Relaxed crystal structures

Li3Ag2 (P4/mmm), relaxed in r2SCAN:
{"group": "P4/mmm", "cell": {"a": 3.192, "c": 16.117}, "sites": [["Li", "1a", 0, 0, 0], ["Li", "1d", 0.5, 0.5, 0.5], ["Li", "2g", 0, 0, 0.1903], ["Li", "2g", 0, 0, 0.3794], ["Ag", "2h", 0.5, 0.5, 0.0952], ["Ag", "2h", 0.5, 0.5, 0.2851]]}

Li4Ag3 (Immm), relaxed in r2SCAN:
{"group": "Immm", "cell": {"a": 2.941, "b": 3.72, "c": 20.395}, "sites": [["Li", "4i", 0, 0, 0.2882], ["Li", "4i", 0, 0, 0.4288], ["Ag", "2a", 0, 0, 0], ["Ag", "4i", 0, 0, 0.1432]]}

LiAg3 (I4/mmm), relaxed in r2SCAN:
{"group": "I4/mmm", "cell": {"a": 4.041, "c": 8.115}, "sites": [["Li", "2a", 0, 0, 0], ["Ag", "2b", 0, 0, 0.5], ["Ag", "4d", 0, 0.5, 0.25]]}

NaAg2 (Fd-3m), relaxed in r2SCAN:
{"group": "Fd-3m", "origin": 2, "cell": {"a": 7.916}, "sites": [["Na", "8a", 0.125, 0.125, 0.125], ["Ag", "16d", 0.5, 0.5, 0.5]]}

KAg2 (P63/mmc), relaxed in r2SCAN:
{"group": "P6_3/mmc", "cell": {"a": 5.81, "c": 9.889}, "sites": [["K", "4f", "1/3", "2/3", 0.0608], ["Ag", "2a", 0, 0, 0], ["Ag", "6h", 0.8351, 0.6702, 0.25]]}
